Relaxed structures from a DFT study of Al(CH3)Br adsorbed on Al/Sc-terminated Al3Sc(111)

They can include metastable forms and reference structures, such as a clean host or a free molecule. Learned potentials proposed many of the starting structures, and made any amorphous part.

A slab (Al49BrCH3Sc16), relaxed in rev-vdW-DF2 with the first 32 atoms held:
70
Lattice="11.5808 0 0 -5.7904 10.0292 0 0 0 25" pbc="T T F"
Sc 0 0 6
Al 2.895 0 6
Sc 5.79 0 6
Al 8.686 0 6
Al -1.448 2.507 6
Al 1.448 2.507 6
Al 4.343 2.507 6
Al 7.238 2.507 6
Sc -2.895 5.015 6
Al 0 5.015 6
Sc 2.895 5.015 6
Al 5.79 5.015 6
Al -4.343 7.522 6
Al -1.448 7.522 6
Al 1.448 7.522 6
Al 4.343 7.522 6
Al 1.448 0.836 8.364
Al 4.343 0.836 8.364
Al 7.238 0.836 8.364
Al 10.133 0.836 8.364
Sc 0 3.343 8.364
Al 2.895 3.343 8.364
Sc 5.79 3.343 8.364
Al 8.686 3.343 8.364
Al -1.448 5.85 8.364
Al 1.448 5.85 8.364
Al 4.343 5.85 8.364
Al 7.238 5.85 8.364
Sc -2.895 8.358 8.364
Al 0 8.358 8.364
Sc 2.895 8.358 8.364
Al 5.79 8.358 8.364
Sc 2.887 1.675 10.714
Sc 8.687 1.672 10.716
Sc -0.004 6.689 10.712
Sc 5.785 6.695 10.716
Al -0.002 1.71 10.768
Al 5.788 1.706 10.812
Al -1.425 4.17 10.757
Al 1.415 4.167 10.763
Al 4.363 4.18 10.758
Al 7.209 4.178 10.759
Al -2.897 6.731 10.769
Al 2.888 6.733 10.773
Al -4.321 9.182 10.761
Al -1.456 9.19 10.784
Al 1.444 9.193 10.781
Al 4.309 9.178 10.767
Sc -2.893 5.018 13.057
Sc 2.89 5.018 13.063
Sc 5.786 10.025 13.056
Sc 5.787 0.02 13.24
Al -1.406 2.538 13.224
Al 1.407 2.525 13.238
Al 4.23 2.512 13.17
Al 7.358 2.507 13.185
Al 5.784 4.982 13.198
Al -1.489 7.51 13.203
Al 1.485 7.517 13.197
Al -2.942 9.976 13.173
Al 2.93 9.971 13.175
Al -0.008 5.001 13.252
Al -4.332 7.53 13.251
Al 4.332 7.524 13.266
Al 5.779 2.197 15.289
Br -0.003 9.872 16.007
H 5.766 4.384 16.648
C 5.77 3.314 16.901
H 4.878 3.093 17.507
H 6.658 3.101 17.514

A slab (Al49BrCH3Sc16), relaxed in rev-vdW-DF2 with the first 32 atoms held:
70
Lattice="11.5808 0 0 -5.7904 10.0292 0 0 0 25" pbc="T T F"
Sc 0 0 6
Al 2.895 0 6
Sc 5.79 0 6
Al 8.686 0 6
Al -1.448 2.507 6
Al 1.448 2.507 6
Al 4.343 2.507 6
Al 7.238 2.507 6
Sc -2.895 5.015 6
Al 0 5.015 6
Sc 2.895 5.015 6
Al 5.79 5.015 6
Al -4.343 7.522 6
Al -1.448 7.522 6
Al 1.448 7.522 6
Al 4.343 7.522 6
Al 1.448 0.836 8.364
Al 4.343 0.836 8.364
Al 7.238 0.836 8.364
Al 10.133 0.836 8.364
Sc 0 3.343 8.364
Al 2.895 3.343 8.364
Sc 5.79 3.343 8.364
Al 8.686 3.343 8.364
Al -1.448 5.85 8.364
Al 1.448 5.85 8.364
Al 4.343 5.85 8.364
Al 7.238 5.85 8.364
Sc -2.895 8.358 8.364
Al 0 8.358 8.364
Sc 2.895 8.358 8.364
Al 5.79 8.358 8.364
Sc 2.889 1.676 10.706
Sc 8.689 1.668 10.708
Sc 0.005 6.686 10.708
Sc 5.788 6.688 10.716
Al -0.004 1.71 10.774
Al 5.789 1.706 10.766
Al -1.452 4.182 10.8
Al 1.412 4.164 10.774
Al 4.351 4.16 10.752
Al 7.224 4.17 10.804
Al -2.894 6.702 10.803
Al 2.895 6.717 10.768
Al -4.322 9.197 10.751
Al -1.479 9.178 10.766
Al 1.478 9.176 10.76
Al 4.316 9.179 10.768
Sc 0.01 10.024 13.048
Sc 0.005 -0.001 13.066
Sc 2.899 5.011 13.067
Al -1.398 2.503 13.197
Al 4.351 2.501 13.232
Al 7.21 2.458 13.195
Al 5.745 4.921 13.157
Al 0.029 4.975 13.197
Al 4.34 7.524 13.21
Al -4.282 7.609 13.151
Al -1.417 7.572 13.195
Al -2.885 10.027 13.232
Al 1.442 2.511 13.269
Sc 8.671 5.024 13.269
Al 1.476 7.537 13.254
Al 2.896 9.998 13.254
Al 6.769 6.129 15.305
Br -2.777 4.947 16.026
H 4.886 7.24 16.667
C 5.815 6.708 16.92
H 5.563 5.838 17.545
H 6.454 7.38 17.513

A slab (Al49BrCH3Sc16), relaxed in rev-vdW-DF2 with the first 32 atoms held:
70
Lattice="11.5808 0 0 -5.7904 10.0292 0 0 0 25" pbc="T T F"
Sc 0 0 6
Al 2.895 0 6
Sc 5.79 0 6
Al 8.686 0 6
Al -1.448 2.507 6
Al 1.448 2.507 6
Al 4.343 2.507 6
Al 7.238 2.507 6
Sc -2.895 5.015 6
Al 0 5.015 6
Sc 2.895 5.015 6
Al 5.79 5.015 6
Al -4.343 7.522 6
Al -1.448 7.522 6
Al 1.448 7.522 6
Al 4.343 7.522 6
Al 1.448 0.836 8.364
Al 4.343 0.836 8.364
Al 7.238 0.836 8.364
Al 10.133 0.836 8.364
Sc 0 3.343 8.364
Al 2.895 3.343 8.364
Sc 5.79 3.343 8.364
Al 8.686 3.343 8.364
Al -1.448 5.85 8.364
Al 1.448 5.85 8.364
Al 4.343 5.85 8.364
Al 7.238 5.85 8.364
Sc -2.895 8.358 8.364
Al 0 8.358 8.364
Sc 2.895 8.358 8.364
Al 5.79 8.358 8.364
Sc 2.893 1.673 10.716
Sc 8.691 1.671 10.708
Sc 0.003 6.682 10.708
Sc 5.784 6.69 10.706
Al -0.001 1.702 10.768
Al 5.791 1.688 10.804
Al -1.417 4.161 10.76
Al 1.421 4.164 10.768
Al 4.364 4.181 10.751
Al 7.207 4.163 10.766
Al -2.897 6.721 10.766
Al 2.891 6.724 10.774
Al -4.335 9.174 10.751
Al -1.461 9.184 10.804
Al 1.443 9.196 10.8
Al 4.307 9.178 10.774
Sc -2.885 5.009 13.048
Sc 2.9 5.014 13.067
Sc -5.787 10.025 13.066
Al 1.445 2.509 13.211
Al 4.402 2.594 13.155
Al 7.267 2.557 13.194
Al 5.801 5.012 13.232
Al -4.335 7.515 13.232
Al -1.475 7.472 13.195
Al 1.497 7.517 13.197
Al -2.94 9.934 13.153
Al 2.924 9.989 13.196
Sc 5.776 0.009 13.268
Al -1.42 2.522 13.254
Al 0.001 4.983 13.254
Al 4.337 7.525 13.27
Al 3.869 1.109 15.305
Br 0.12 9.966 16.025
H 1.971 2.183 16.675
C 2.901 1.653 16.924
H 2.652 0.768 17.529
H 3.532 2.317 17.536

A slab (Al49BrCH3Sc16), relaxed in rev-vdW-DF2 with the first 32 atoms held:
70
Lattice="11.5808 0 0 -5.7904 10.0292 0 0 0 25" pbc="T T F"
Sc 0 0 6
Al 2.895 0 6
Sc 5.79 0 6
Al 8.686 0 6
Al -1.448 2.507 6
Al 1.448 2.507 6
Al 4.343 2.507 6
Al 7.238 2.507 6
Sc -2.895 5.015 6
Al 0 5.015 6
Sc 2.895 5.015 6
Al 5.79 5.015 6
Al -4.343 7.522 6
Al -1.448 7.522 6
Al 1.448 7.522 6
Al 4.343 7.522 6
Al 1.448 0.836 8.364
Al 4.343 0.836 8.364
Al 7.238 0.836 8.364
Al 10.133 0.836 8.364
Sc 0 3.343 8.364
Al 2.895 3.343 8.364
Sc 5.79 3.343 8.364
Al 8.686 3.343 8.364
Al -1.448 5.85 8.364
Al 1.448 5.85 8.364
Al 4.343 5.85 8.364
Al 7.238 5.85 8.364
Sc -2.895 8.358 8.364
Al 0 8.358 8.364
Sc 2.895 8.358 8.364
Al 5.79 8.358 8.364
Sc 2.891 1.674 10.712
Sc 8.681 1.681 10.716
Sc -0.008 6.69 10.714
Sc 5.793 6.687 10.715
Al -0.001 1.717 10.769
Al 5.784 1.719 10.773
Al -1.426 4.167 10.761
Al 1.439 4.175 10.785
Al 4.339 4.178 10.781
Al 7.205 4.164 10.767
Al -2.897 6.724 10.768
Al 2.893 6.721 10.812
Al -4.32 9.184 10.757
Al -1.48 9.182 10.763
Al 1.468 9.195 10.758
Al 4.314 9.193 10.758
Sc 0.002 0.004 13.057
Sc 5.786 0.003 13.063
Sc 8.682 5.011 13.056
Al 1.406 2.496 13.204
Al 4.38 2.503 13.197
Al -0.047 4.962 13.173
Sc 2.892 5.036 13.241
Al 5.825 4.956 13.175
Al -1.488 7.54 13.238
Al 1.335 7.527 13.17
Al 4.463 7.522 13.183
Al -4.301 7.552 13.224
Al 2.889 9.997 13.197
Al -1.437 2.515 13.252
Al 7.227 2.509 13.266
Al -2.903 10.016 13.252
Al 2.887 7.217 15.288
Br 2.892 4.864 16.008
H 2.858 9.407 16.642
C 2.888 8.338 16.897
H 2.015 8.101 17.523
H 3.795 8.145 17.491

A slab (Al49BrCH3Sc16), relaxed in rev-vdW-DF2 with the first 32 atoms held:
70
Lattice="11.5808 0 0 -5.7904 10.0292 0 0 0 25" pbc="T T F"
Sc 0 0 6
Al 2.895 0 6
Sc 5.79 0 6
Al 8.686 0 6
Al -1.448 2.507 6
Al 1.448 2.507 6
Al 4.343 2.507 6
Al 7.238 2.507 6
Sc -2.895 5.015 6
Al 0 5.015 6
Sc 2.895 5.015 6
Al 5.79 5.015 6
Al -4.343 7.522 6
Al -1.448 7.522 6
Al 1.448 7.522 6
Al 4.343 7.522 6
Al 1.448 0.836 8.364
Al 4.343 0.836 8.364
Al 7.238 0.836 8.364
Al 10.133 0.836 8.364
Sc 0 3.343 8.364
Al 2.895 3.343 8.364
Sc 5.79 3.343 8.364
Al 8.686 3.343 8.364
Al -1.448 5.85 8.364
Al 1.448 5.85 8.364
Al 4.343 5.85 8.364
Al 7.238 5.85 8.364
Sc -2.895 8.358 8.364
Al 0 8.358 8.364
Sc 2.895 8.358 8.364
Al 5.79 8.358 8.364
Sc 2.887 1.672 10.714
Sc 8.687 1.673 10.716
Sc -0.002 6.689 10.712
Sc 5.787 6.691 10.716
Al -0.004 1.708 10.771
Al 5.778 1.696 10.757
Al -1.444 4.178 10.779
Al 1.405 4.161 10.774
Al 4.351 4.164 10.755
Al 7.202 4.162 10.807
Al -2.898 6.702 10.784
Al 2.893 6.72 10.766
Al -4.322 9.18 10.765
Al -1.486 9.173 10.77
Al 1.469 9.183 10.76
Al 4.312 9.178 10.77
Sc 0.001 0.004 13.06
Sc 2.89 5.016 13.063
Sc -0.004 10.026 13.058
Al 7.275 2.424 13.204
Al -1.395 2.514 13.207
Al 4.375 2.534 13.208
Al 0.016 4.984 13.205
Sc 8.672 5.008 13.179
Al 5.736 5.083 13.187
Al 1.458 7.536 13.249
Al 4.315 7.541 13.242
Al -4.319 7.569 13.208
Al -1.46 7.555 13.216
Al -2.9 10.013 13.245
Al 2.89 9.989 13.228
Al 1.44 2.512 13.262
Al 7.068 4.103 15.299
H -2.084 5.458 15.382
C -2.882 5.01 16.009
H -2.372 4.265 16.642
H -3.242 5.829 16.652
Br 5.688 3.313 16.952
